Relaxed surfaces of Sm2Ti2O7 (Fd-3m)

Miller indices refer to the conventional cell with roughly a = 10.2 Å. A slab's termination, or an adsorbate's site, needn't be the most stable one. Unless it was free, the lattice is the bulk crystal's, which may come from another functional.

A (110) slab with OH added as an adsorbate (1 H, 43 O, 12 Sm and 12 Ti atoms, net moment 1 μB), relaxed in r2SCAN with the first 46 atoms held:
68
Lattice="7.2345 0 0 0 10.2311 0 0 0 26.3117" pbc="T T F"
O 0.296 3.663 6.231
O 3.321 3.663 6.231
Sm 5.426 2.253 6.543
Ti 1.809 2.723 6.629
O 0.355 1.122 6.858
O 3.263 1.122 6.858
O 5.426 0.633 8.243
O 5.426 3.645 8.193
Sm 3.649 5.174 8.314
Sm 7.203 5.174 8.314
O 1.809 6.344 8.285
O 5.426 6.67 8.323
Ti 0.112 0.101 8.369
Ti 3.505 0.101 8.369
O 1.809 3.301 8.368
O 1.809 9.496 8.36
O 0.351 1.279 9.746
O 3.266 1.279 9.746
O 3.968 8.952 9.746
O 6.884 8.952 9.746
Ti 1.809 2.558 10.097
Sm 5.426 2.558 10.097
Sm 1.809 7.673 10.097
Ti 5.426 7.673 10.097
O 0.351 3.837 10.448
O 3.266 3.837 10.448
O 3.968 6.394 10.448
O 6.884 6.394 10.448
Sm 0 0 11.906
Sm 3.617 0 11.906
O 5.426 1.279 11.906
O 1.809 1.775 11.906
O 5.426 4.333 11.906
Ti 0 5.116 11.906
Ti 3.617 5.116 11.906
O 1.809 5.898 11.906
O 5.426 8.456 11.906
O 1.809 8.952 11.906
O 0.351 3.837 13.364
O 3.266 3.837 13.364
O 3.968 6.394 13.364
O 6.884 6.394 13.364
Ti 1.809 2.558 13.714
Sm 5.426 2.558 13.714
Sm 1.809 7.673 13.714
Ti 5.426 7.673 13.714
O 0.313 1.293 13.982
O 3.307 1.292 13.962
O 6.874 8.928 14.094
O 3.972 8.954 14.072
Ti 3.522 0.115 15.333
Ti 0.104 0.124 15.395
O 5.41 0.683 15.447
Sm 7.196 5.204 15.408
O 1.826 9.556 15.388
O 1.787 3.142 15.498
Sm 3.658 5.153 15.486
O 1.825 6.337 15.515
O 5.417 6.678 15.472
O 5.473 3.65 15.614
O 3.335 1.149 16.909
O 0.227 1.003 16.966
Sm 5.464 2.192 17.227
Ti 2.118 2.616 17.408
O 0.362 3.694 17.398
O 3.485 3.738 17.543
O 1.807 2.11 19.174
H 1.244 1.338 19.284

A (110) slab with OH added as an adsorbate (1 H, 43 O, 12 Sm and 12 Ti atoms, net moment 1 μB), relaxed in r2SCAN with the first 46 atoms held:
68
Lattice="7.2345 0 0 0 10.2311 0 0 0 26.3117" pbc="T T F"
O 0.296 3.663 6.231
O 3.321 3.663 6.231
Sm 5.426 2.253 6.543
Ti 1.809 2.723 6.629
O 0.355 1.122 6.858
O 3.263 1.122 6.858
O 5.426 0.633 8.243
O 5.426 3.645 8.193
Sm 3.649 5.174 8.314
Sm 7.203 5.174 8.314
O 1.809 6.344 8.285
O 5.426 6.67 8.323
Ti 0.112 0.101 8.369
Ti 3.505 0.101 8.369
O 1.809 3.301 8.368
O 1.809 9.496 8.36
O 0.351 1.279 9.746
O 3.266 1.279 9.746
O 3.968 8.952 9.746
O 6.884 8.952 9.746
Ti 1.809 2.558 10.097
Sm 5.426 2.558 10.097
Sm 1.809 7.673 10.097
Ti 5.426 7.673 10.097
O 0.351 3.837 10.448
O 3.266 3.837 10.448
O 3.968 6.394 10.448
O 6.884 6.394 10.448
Sm 0 0 11.906
Sm 3.617 0 11.906
O 5.426 1.279 11.906
O 1.809 1.775 11.906
O 5.426 4.333 11.906
Ti 0 5.116 11.906
Ti 3.617 5.116 11.906
O 1.809 5.898 11.906
O 5.426 8.456 11.906
O 1.809 8.952 11.906
O 0.351 3.837 13.364
O 3.266 3.837 13.364
O 3.968 6.394 13.364
O 6.884 6.394 13.364
Ti 1.809 2.558 13.714
Sm 5.426 2.558 13.714
Sm 1.809 7.673 13.714
Ti 5.426 7.673 13.714
O 0.299 1.313 13.971
O 3.222 1.318 14.04
O 3.938 8.946 14.002
O 6.841 8.958 14.086
Sm 7.187 5.218 15.317
Ti 0.065 0.151 15.363
O 5.407 0.803 15.44
O 1.747 9.56 15.391
O 1.729 3.358 15.515
Sm 3.628 5.151 15.483
O 1.803 6.342 15.525
O 5.408 6.717 15.485
Ti 3.57 10.086 15.565
O 5.493 3.694 15.677
H 4.747 8.056 16.401
O 4.286 8.869 16.718
O 0.321 1.196 16.89
O 3.219 1.18 16.978
Ti 2.019 2.605 17.161
Sm 5.367 2.182 17.254
O 3.361 3.716 17.578
O 0.341 3.08 18.051

A (110) slab with OH added as an adsorbate (1 H, 43 O, 12 Sm and 12 Ti atoms, net moment 1 μB), relaxed in r2SCAN with the first 46 atoms held:
68
Lattice="7.2345 0 0 0 10.2311 0 0 0 26.3117" pbc="T T F"
O 0.296 3.663 6.231
O 3.321 3.663 6.231
Sm 5.426 2.253 6.543
Ti 1.809 2.723 6.629
O 0.355 1.122 6.858
O 3.263 1.122 6.858
O 5.426 0.633 8.243
O 5.426 3.645 8.193
Sm 3.649 5.174 8.314
Sm 7.203 5.174 8.314
O 1.809 6.344 8.285
O 5.426 6.67 8.323
Ti 0.112 0.101 8.369
Ti 3.505 0.101 8.369
O 1.809 3.301 8.368
O 1.809 9.496 8.36
O 0.351 1.279 9.746
O 3.266 1.279 9.746
O 3.968 8.952 9.746
O 6.884 8.952 9.746
Ti 1.809 2.558 10.097
Sm 5.426 2.558 10.097
Sm 1.809 7.673 10.097
Ti 5.426 7.673 10.097
O 0.351 3.837 10.448
O 3.266 3.837 10.448
O 3.968 6.394 10.448
O 6.884 6.394 10.448
Sm 0 0 11.906
Sm 3.617 0 11.906
O 5.426 1.279 11.906
O 1.809 1.775 11.906
O 5.426 4.333 11.906
Ti 0 5.116 11.906
Ti 3.617 5.116 11.906
O 1.809 5.898 11.906
O 5.426 8.456 11.906
O 1.809 8.952 11.906
O 0.351 3.837 13.364
O 3.266 3.837 13.364
O 3.968 6.394 13.364
O 6.884 6.394 13.364
Ti 1.809 2.558 13.714
Sm 5.426 2.558 13.714
Sm 1.809 7.673 13.714
Ti 5.426 7.673 13.714
O 0.315 1.296 14.01
O 3.303 1.295 14.01
O 3.987 8.939 14.097
O 6.865 8.941 14.095
Ti 0.104 0.112 15.4
Ti 3.513 0.111 15.4
O 1.808 9.522 15.38
O 1.809 3.27 15.479
O 5.43 6.655 15.465
O 5.426 0.634 15.559
O 5.427 3.597 15.632
O 1.81 6.325 15.568
Sm 3.645 5.125 15.705
Sm 7.209 5.123 15.716
O 0.356 1.055 16.957
O 3.261 1.053 16.957
Ti 1.81 2.616 17.193
Sm 5.425 2.229 17.291
O 5.419 5.742 17.398
O 0.311 3.561 17.63
O 3.307 3.559 17.632
H 5.417 6.586 17.862

A (110) slab (42 O, 12 Sm and 12 Ti atoms), relaxed in r2SCAN with the first 46 atoms held:
66
Lattice="7.2345 0 0 0 10.2311 0 0 0 26.3117" pbc="T T F"
O 0.296 3.663 6.231
O 3.321 3.663 6.231
Sm 5.426 2.253 6.543
Ti 1.809 2.723 6.629
O 0.355 1.122 6.858
O 3.263 1.122 6.858
O 5.426 0.633 8.243
O 5.426 3.645 8.193
Sm 3.649 5.174 8.314
Sm 7.203 5.174 8.314
O 1.809 6.344 8.285
O 5.426 6.67 8.323
Ti 0.112 0.101 8.369
Ti 3.505 0.101 8.369
O 1.809 3.301 8.368
O 1.809 9.496 8.36
O 0.351 1.279 9.746
O 3.266 1.279 9.746
O 3.968 8.952 9.746
O 6.884 8.952 9.746
Ti 1.809 2.558 10.097
Sm 5.426 2.558 10.097
Sm 1.809 7.673 10.097
Ti 5.426 7.673 10.097
O 0.351 3.837 10.448
O 3.266 3.837 10.448
O 3.968 6.394 10.448
O 6.884 6.394 10.448
Sm 0 0 11.906
Sm 3.617 0 11.906
O 5.426 1.279 11.906
O 1.809 1.775 11.906
O 5.426 4.333 11.906
Ti 0 5.116 11.906
Ti 3.617 5.116 11.906
O 1.809 5.898 11.906
O 5.426 8.456 11.906
O 1.809 8.952 11.906
O 0.351 3.837 13.364
O 3.266 3.837 13.364
O 3.968 6.394 13.364
O 6.884 6.394 13.364
Ti 1.809 2.558 13.714
Sm 5.426 2.558 13.714
Sm 1.809 7.673 13.714
Ti 5.426 7.673 13.714
O 0.315 1.308 14.004
O 3.303 1.308 14.004
O 3.978 8.952 14.083
O 6.874 8.952 14.083
Ti 0.109 0.129 15.405
Ti 3.51 0.13 15.405
O 1.809 3.29 15.443
O 1.81 9.54 15.395
O 5.427 0.665 15.54
Sm 3.652 5.178 15.492
Sm 7.202 5.178 15.489
O 1.809 6.348 15.53
O 5.427 6.666 15.488
O 5.427 3.655 15.622
O 0.354 1.119 16.933
O 3.265 1.123 16.933
Ti 1.812 2.72 17.184
Sm 5.431 2.26 17.266
O 0.297 3.652 17.587
O 3.32 3.659 17.586

A (110) slab (42 O, 12 Sm and 12 Ti atoms), relaxed in HSE06+D4 with the first 46 atoms held:
66
Lattice="7.2345 0 0 0 10.2311 0 0 0 26.3117" pbc="T T F"
O 0.296 3.663 6.231
O 3.321 3.663 6.231
Sm 5.426 2.253 6.543
Ti 1.809 2.723 6.629
O 0.355 1.122 6.858
O 3.263 1.122 6.858
O 5.426 0.633 8.243
O 5.426 3.645 8.193
Sm 3.649 5.174 8.314
Sm 7.203 5.174 8.314
O 1.809 6.344 8.285
O 5.426 6.67 8.323
Ti 0.112 0.101 8.369
Ti 3.505 0.101 8.369
O 1.809 3.301 8.368
O 1.809 9.496 8.36
O 0.351 1.279 9.746
O 3.266 1.279 9.746
O 3.968 8.952 9.746
O 6.884 8.952 9.746
Ti 1.809 2.558 10.097
Sm 5.426 2.558 10.097
Sm 1.809 7.673 10.097
Ti 5.426 7.673 10.097
O 0.351 3.837 10.448
O 3.266 3.837 10.448
O 3.968 6.394 10.448
O 6.884 6.394 10.448
Sm 0 0 11.906
Sm 3.617 0 11.906
O 5.426 1.279 11.906
O 1.809 1.775 11.906
O 5.426 4.333 11.906
Ti 0 5.116 11.906
Ti 3.617 5.116 11.906
O 1.809 5.898 11.906
O 5.426 8.456 11.906
O 1.809 8.952 11.906
O 0.351 3.837 13.364
O 3.266 3.837 13.364
O 3.968 6.394 13.364
O 6.884 6.394 13.364
Ti 1.809 2.558 13.714
Sm 5.426 2.558 13.714
Sm 1.809 7.673 13.714
Ti 5.426 7.673 13.714
O 0.322 1.311 13.983
O 3.295 1.311 13.983
O 3.988 8.948 14.082
O 6.863 8.948 14.082
O 1.809 9.565 15.334
Ti 0.106 0.132 15.366
Ti 3.511 0.132 15.366
O 1.809 3.267 15.422
Sm 3.653 5.18 15.441
Sm 7.199 5.18 15.441
O 5.426 0.702 15.477
O 1.809 6.33 15.502
O 5.426 6.678 15.452
O 5.426 3.673 15.604
O 0.339 1.091 16.892
O 3.278 1.091 16.892
Sm 5.426 2.249 17.221
Ti 1.809 2.696 17.158
O 0.31 3.609 17.564
O 3.307 3.609 17.564

A (110) slab with OH added as an adsorbate (1 H, 43 O, 12 Sm and 12 Ti atoms, net moment 1 μB), relaxed in HSE06+D4 with the first 46 atoms held:
68
Lattice="7.2345 0 0 0 10.2311 0 0 0 26.3117" pbc="T T F"
O 0.296 3.663 6.231
O 3.321 3.663 6.231
Sm 5.426 2.253 6.543
Ti 1.809 2.723 6.629
O 0.355 1.122 6.858
O 3.263 1.122 6.858
O 5.426 0.633 8.243
O 5.426 3.645 8.193
Sm 3.649 5.174 8.314
Sm 7.203 5.174 8.314
O 1.809 6.344 8.285
O 5.426 6.67 8.323
Ti 0.112 0.101 8.369
Ti 3.505 0.101 8.369
O 1.809 3.301 8.368
O 1.809 9.496 8.36
O 0.351 1.279 9.746
O 3.266 1.279 9.746
O 3.968 8.952 9.746
O 6.884 8.952 9.746
Ti 1.809 2.558 10.097
Sm 5.426 2.558 10.097
Sm 1.809 7.673 10.097
Ti 5.426 7.673 10.097
O 0.351 3.837 10.448
O 3.266 3.837 10.448
O 3.968 6.394 10.448
O 6.884 6.394 10.448
Sm 0 0 11.906
Sm 3.617 0 11.906
O 5.426 1.279 11.906
O 1.809 1.775 11.906
O 5.426 4.333 11.906
Ti 0 5.116 11.906
Ti 3.617 5.116 11.906
O 1.809 5.898 11.906
O 5.426 8.456 11.906
O 1.809 8.952 11.906
O 0.351 3.837 13.364
O 3.266 3.837 13.364
O 3.968 6.394 13.364
O 6.884 6.394 13.364
Ti 1.809 2.558 13.714
Sm 5.426 2.558 13.714
Sm 1.809 7.673 13.714
Ti 5.426 7.673 13.714
O 0.305 1.316 13.959
O 3.216 1.326 14.03
O 3.942 8.947 13.984
O 6.83 8.954 14.087
Ti 0.073 0.156 15.336
Sm 7.18 5.222 15.293
O 1.751 9.573 15.346
O 5.41 0.802 15.407
Sm 3.627 5.149 15.442
O 1.729 3.342 15.493
O 1.801 6.323 15.499
O 5.405 6.724 15.457
Ti 3.568 10.089 15.521
O 5.491 3.698 15.659
H 4.735 8.067 16.38
O 4.271 8.881 16.673
O 0.319 1.195 16.843
O 3.225 1.176 16.929
Ti 2.027 2.581 17.121
Sm 5.363 2.171 17.212
O 3.349 3.685 17.545
O 0.353 3.06 18.038
